Relaxed structures: Cmcm BaPdS2(110) on Cmcm YBO3(100)

3 cells of BaPdS2(110) on 2 of YBO3(100), with [1-10] along [010]; the film is strained by +4.9% and +3.2% in the plane and −2.2% along its normal. The learned potential PET-MAD placed the film on the substrate, for up to three pairs of terminations. DFT then relaxed up to 6 Å on each side of the interface, with the rest of the substrate held and the rest of the film rigid, and the same atoms of each slab alone.

The interface (48 B, 24 Ba, 144 O, 24 Pd, 48 S and 48 Y atoms), relaxed in r2SCAN+rVV10:
336
Lattice="6.5191 0 0 0 17.6316 0 0 0 57.6" pbc="T T F"
O 2.041 0.922 7.014
O 2.041 3.487 7.016
O 4.481 5.329 7.012
O 4.48 7.894 7.012
O 2.041 9.738 7.014
O 2.041 12.303 7.016
O 4.481 14.145 7.012
O 4.48 16.709 7.012
Y -0.001 0 7.343
Y 0.003 4.41 7.343
Y -0.001 8.816 7.343
Y 0.003 13.226 7.343
B 1.791 2.205 7.579
B 4.728 6.612 7.577
B 1.791 11.02 7.579
B 4.728 15.427 7.577
O 0.221 2.204 7.754
O 6.301 6.612 7.754
O 0.221 11.02 7.754
O 6.301 15.428 7.754
Y 3.259 0 8.808
Y 3.26 4.408 8.811
Y 3.259 8.816 8.808
Y 3.26 13.224 8.811
O 5.298 0.928 9.046
O 2.461 2.203 8.957
O 5.303 3.486 9.048
O 1.223 5.336 9.049
O 4.06 6.611 8.955
O 1.217 7.893 9.049
O 5.298 9.743 9.046
O 2.461 11.019 8.957
O 5.303 12.302 9.048
O 1.223 14.152 9.049
O 4.06 15.427 8.955
O 1.217 16.709 9.049
B 5.988 2.205 9.051
B 0.532 6.613 9.052
B 5.988 11.021 9.051
B 0.532 15.428 9.052
O 0.357 2.203 10.227
O 6.162 6.61 10.227
O 0.357 11.019 10.227
O 6.162 15.426 10.227
B 1.883 2.203 10.353
B 4.636 6.611 10.353
B 1.883 11.019 10.353
B 4.636 15.427 10.353
Y 0 0 10.973
O 2.224 0.961 10.976
O 2.225 3.446 10.974
Y 0 4.407 10.973
O 4.294 5.369 10.975
O 4.295 7.854 10.975
Y 0 8.815 10.973
O 2.224 9.777 10.976
O 2.225 12.262 10.974
Y 0 13.223 10.973
O 4.294 14.184 10.975
O 4.295 16.67 10.975
Y 3.26 0 12.731
O 5.487 0.953 12.674
O 5.487 3.454 12.674
Y 3.26 4.408 12.731
O 1.032 5.361 12.674
O 1.032 7.862 12.674
Y 3.26 8.816 12.731
O 5.487 9.769 12.674
O 5.487 12.27 12.674
Y 3.26 13.224 12.731
O 1.032 14.177 12.674
O 1.032 16.678 12.674
B 5.127 2.204 13.292
B 1.392 6.612 13.292
B 5.127 11.02 13.292
B 1.392 15.428 13.292
O 3.627 2.204 13.428
O 2.892 6.612 13.428
O 3.627 11.02 13.428
O 2.892 15.428 13.428
Y 0 0 14.658
O 2.052 0.935 14.658
B 2.76 2.204 14.658
O 5.753 2.204 14.658
O 2.052 3.472 14.658
Y 0 4.408 14.658
O 4.467 5.343 14.658
O 0.766 6.612 14.658
B 3.759 6.612 14.658
O 4.467 7.88 14.658
Y 0 8.816 14.658
O 2.052 9.751 14.658
B 2.76 11.02 14.658
O 5.753 11.02 14.658
O 2.052 12.288 14.658
Y 0 13.224 14.658
O 4.467 14.159 14.658
O 0.766 15.428 14.658
B 3.759 15.428 14.658
O 4.467 16.696 14.658
O 3.627 2.204 15.888
O 2.892 6.612 15.888
O 3.627 11.02 15.888
O 2.892 15.428 15.888
B 5.127 2.204 16.024
B 1.392 6.612 16.024
B 5.127 11.02 16.024
B 1.392 15.428 16.024
Y 3.26 0 16.585
O 5.487 0.953 16.642
O 5.487 3.454 16.642
Y 3.26 4.408 16.585
O 1.032 5.361 16.642
O 1.032 7.862 16.642
Y 3.26 8.816 16.585
O 5.487 9.769 16.642
O 5.487 12.27 16.642
Y 3.26 13.224 16.585
O 1.032 14.177 16.642
O 1.032 16.678 16.642
O 2.228 0.953 18.328
O 2.228 3.454 18.328
O 4.291 5.361 18.328
O 4.291 7.862 18.328
O 2.228 9.769 18.328
O 2.228 12.27 18.328
O 4.291 14.177 18.328
O 4.291 16.678 18.328
Y 0 0 18.385
Y 0 4.408 18.385
Y 0 8.816 18.385
Y 0 13.224 18.385
B 1.868 2.204 18.946
B 4.651 6.612 18.946
B 1.868 11.02 18.946
B 4.651 15.428 18.946
O 0.368 2.204 19.082
O 6.152 6.612 19.082
O 0.368 11.02 19.082
O 6.152 15.428 19.082
Y 3.26 0 20.312
O 5.312 0.935 20.312
O 2.494 2.204 20.312
B 6.02 2.204 20.312
O 5.312 3.472 20.312
Y 3.26 4.408 20.312
O 1.207 5.343 20.312
B 0.499 6.612 20.312
O 4.026 6.612 20.312
O 1.207 7.88 20.312
Y 3.26 8.816 20.312
O 5.312 9.751 20.312
O 2.494 11.02 20.312
B 6.02 11.02 20.312
O 5.312 12.288 20.312
Y 3.26 13.224 20.312
O 1.207 14.159 20.312
B 0.499 15.428 20.312
O 4.026 15.428 20.312
O 1.207 16.696 20.312
O 0.368 2.204 21.543
O 6.152 6.612 21.543
O 0.368 11.02 21.543
O 6.152 15.428 21.543
B 1.868 2.204 21.678
B 4.651 6.612 21.678
B 1.868 11.02 21.678
B 4.651 15.428 21.678
Y 0 0 22.239
Y 0 4.408 22.239
Y 0 8.816 22.239
Y 0 13.224 22.239
O 2.228 0.953 22.296
O 2.228 3.454 22.296
O 4.291 5.361 22.296
O 4.291 7.862 22.296
O 2.228 9.769 22.296
O 2.228 12.27 22.296
O 4.291 14.177 22.296
O 4.291 16.678 22.296
Y 3.262 0.016 24.009
O 5.477 0.961 23.988
O 5.47 3.455 23.97
Y 3.261 4.418 24.031
O 1.052 5.362 23.968
O 1.051 7.862 23.969
Y 3.261 8.806 24.031
O 5.47 9.769 23.97
O 5.477 12.263 23.988
Y 3.262 13.208 24.009
O 1.03 14.179 23.996
O 1.03 16.676 23.996
B 5.13 2.224 24.603
B 1.391 6.612 24.577
B 5.13 11 24.603
B 1.383 15.428 24.617
O 2.922 6.612 24.711
O 2.893 15.428 24.734
O 3.613 2.209 24.752
O 3.612 11.015 24.751
B 3.777 6.612 25.931
O 4.472 14.162 25.931
B 3.767 15.428 25.927
O 4.472 16.693 25.931
Y 0.003 0.012 26.008
O 2.048 0.956 25.971
B 2.755 2.243 25.967
O 5.735 2.229 25.968
O 2.067 3.506 25.997
O 4.477 5.338 25.977
O 0.782 6.612 25.951
O 4.477 7.886 25.977
O 2.067 9.718 25.997
B 2.755 10.981 25.967
O 5.736 10.995 25.968
O 2.048 12.268 25.97
Y 0.003 13.212 26.008
O 0.784 15.428 25.996
Y 6.518 4.412 26.117
Y 6.518 8.812 26.117
O 2.933 6.612 27.133
O 3.567 2.22 27.222
O 3.567 11.004 27.222
O 2.965 15.428 27.206
B 5.096 2.231 27.349
B 1.45 6.612 27.283
B 5.096 10.993 27.349
B 1.415 15.428 27.384
Y 3.267 0.007 27.68
Y 3.267 13.217 27.679
O 5.437 0.924 27.877
Y 3.292 4.442 27.898
O 1.123 5.371 27.942
O 1.123 7.853 27.942
Y 3.292 8.782 27.898
O 5.437 12.3 27.877
O 5.407 3.463 27.974
O 5.407 9.761 27.974
O 1.115 14.146 27.96
O 1.114 16.709 27.96
S 3.903 6.612 29.9
Ba 0.166 0.537 30.05
Ba 0.166 12.684 30.049
Ba 0.589 6.612 30.166
S 3.334 0.608 30.288
S 3.334 12.615 30.288
S 2.135 3.726 30.748
S 2.134 9.498 30.748
S 1.76 15.428 31.263
Pd 3.72 5.164 31.782
Pd 3.72 8.06 31.782
Pd 3.552 2.235 31.89
Pd 3.552 10.988 31.89
Pd 3.398 13.978 32.133
Pd 3.398 16.877 32.134
S 5.19 0.742 32.798
S 5.317 6.612 32.78
S 5.19 12.481 32.797
S 3.54 3.78 33.698
S 3.54 9.443 33.698
Ba 0.287 3.654 33.856
Ba 0.287 9.578 33.855
Ba 0.277 15.428 33.992
S 3.492 15.427 34.015
Ba 3.982 0.743 35.583
Ba 3.982 6.62 35.583
Ba 3.982 12.497 35.583
S 0.714 0.737 35.689
S 0.714 6.614 35.689
S 0.714 12.492 35.689
S 5.549 3.699 36.779
S 5.549 9.576 36.779
S 5.549 15.454 36.779
Pd 0.748 2.208 37.558
Pd 0.75 5.147 37.554
Pd 0.748 8.085 37.558
Pd 0.75 11.024 37.554
Pd 0.748 13.962 37.558
Pd 0.75 16.901 37.554
S 2.473 0.72 38.328
S 2.473 6.597 38.328
S 2.473 12.474 38.328
S 0.783 3.683 39.425
S 0.783 9.56 39.425
S 0.783 15.437 39.425
Ba 4.038 3.677 39.528
Ba 4.038 9.554 39.528
Ba 4.038 15.431 39.528
Ba 1.212 0.743 41.178
Ba 1.212 6.62 41.178
Ba 1.212 12.497 41.178
S 4.463 0.737 41.285
S 4.463 6.614 41.285
S 4.463 12.492 41.285
S 2.779 3.699 42.374
S 2.779 9.576 42.374
S 2.779 15.454 42.374
Pd 4.5 5.147 43.15
Pd 4.5 11.024 43.15
Pd 4.5 16.901 43.15
Pd 4.498 2.208 43.154
Pd 4.498 8.085 43.154
Pd 4.498 13.962 43.154
S 6.222 0.72 43.924
S 6.222 6.597 43.924
S 6.222 12.474 43.924
S 4.533 3.683 45.021
S 4.533 9.56 45.021
S 4.533 15.437 45.021
Ba 1.269 3.677 45.124
Ba 1.269 9.554 45.124
Ba 1.269 15.431 45.124
Ba 4.918 0.738 46.76
Ba 4.918 6.615 46.76
Ba 4.918 12.492 46.76
S 1.69 0.743 46.865
S 1.69 6.62 46.865
S 1.69 12.497 46.865
S 6.492 3.682 47.941
S 6.492 9.559 47.941
S 6.492 15.437 47.941
Pd 1.657 2.205 48.783
Pd 1.663 5.158 48.779
Pd 1.657 8.082 48.783
Pd 1.663 11.035 48.779
Pd 1.657 13.959 48.783
Pd 1.663 16.913 48.779
S 3.397 0.745 49.637
S 3.397 6.622 49.637
S 3.397 12.499 49.637
Ba 4.631 3.673 50.36
Ba 4.631 9.55 50.36
Ba 4.631 15.427 50.36
S 1.531 3.685 50.614
S 1.531 9.562 50.614
S 1.531 15.439 50.614

The strained slab of Cmcm BaPdS2(110) alone (24 Ba, 24 Pd and 48 S atoms), relaxed in r2SCAN+rVV10:
96
Lattice="6.5191 0 0 0 17.6316 0 0 0 33.6" pbc="T T F"
S 3.679 0.717 6.55
S 3.679 6.594 6.548
S 3.68 12.471 6.549
Ba 0.592 0.716 6.815
Ba 0.592 6.593 6.813
Ba 0.593 12.47 6.814
S 1.83 3.656 7.513
S 1.831 9.533 7.513
S 1.831 15.41 7.514
Pd 3.561 2.195 8.366
Pd 3.562 5.117 8.365
Pd 3.562 8.071 8.366
Pd 3.563 10.994 8.365
Pd 3.562 13.948 8.366
Pd 3.563 16.871 8.366
S 5.232 0.717 9.213
S 5.233 6.593 9.212
S 5.233 12.47 9.213
S 3.544 3.656 10.268
S 3.545 9.532 10.268
S 3.546 15.409 10.269
Ba 0.312 3.667 10.395
Ba 0.313 9.54 10.395
Ba 0.315 15.416 10.397
Ba 3.962 0.736 12.027
Ba 3.962 6.614 12.027
Ba 3.962 12.491 12.027
S 0.694 0.731 12.133
S 0.694 6.608 12.133
S 0.694 12.485 12.133
S 5.529 3.692 13.223
S 5.529 9.57 13.223
S 5.529 15.447 13.223
Pd 0.728 2.201 14.003
Pd 0.73 5.14 13.998
Pd 0.728 8.078 14.003
Pd 0.73 11.017 13.998
Pd 0.728 13.955 14.003
Pd 0.73 16.895 13.998
S 2.453 0.713 14.773
S 2.453 6.59 14.773
S 2.453 12.467 14.773
S 0.763 3.676 15.869
S 0.763 9.554 15.869
S 0.763 15.431 15.869
Ba 4.018 3.67 15.973
Ba 4.018 9.548 15.973
Ba 4.018 15.425 15.973
Ba 1.192 0.736 17.622
Ba 1.192 6.614 17.622
Ba 1.192 12.491 17.622
S 4.443 0.731 17.729
S 4.443 6.608 17.729
S 4.443 12.485 17.729
S 2.759 3.692 18.819
S 2.759 9.57 18.819
S 2.759 15.447 18.819
Pd 4.478 2.201 19.598
Pd 4.48 5.14 19.594
Pd 4.478 8.078 19.598
Pd 4.48 11.017 19.594
Pd 4.478 13.955 19.598
Pd 4.48 16.895 19.594
S 6.202 0.713 20.368
S 6.202 6.59 20.368
S 6.202 12.467 20.368
S 4.513 3.676 21.465
S 4.513 9.554 21.465
S 4.513 15.431 21.465
Ba 1.249 3.67 21.568
Ba 1.249 9.548 21.568
Ba 1.249 15.425 21.568
Ba 4.898 0.731 23.204
Ba 4.898 6.608 23.204
Ba 4.898 12.485 23.204
S 1.67 0.736 23.31
S 1.67 6.614 23.31
S 1.67 12.491 23.31
S 6.472 3.676 24.386
S 6.472 9.553 24.386
S 6.472 15.43 24.386
Pd 1.637 2.198 25.227
Pd 1.643 5.152 25.223
Pd 1.637 8.075 25.227
Pd 1.643 11.029 25.223
Pd 1.637 13.953 25.227
Pd 1.643 16.906 25.223
S 3.377 0.738 26.081
S 3.377 6.615 26.081
S 3.377 12.493 26.081
Ba 4.611 3.666 26.804
Ba 4.611 9.543 26.804
Ba 4.611 15.421 26.804
S 1.511 3.678 27.059
S 1.511 9.555 27.059
S 1.511 15.432 27.059
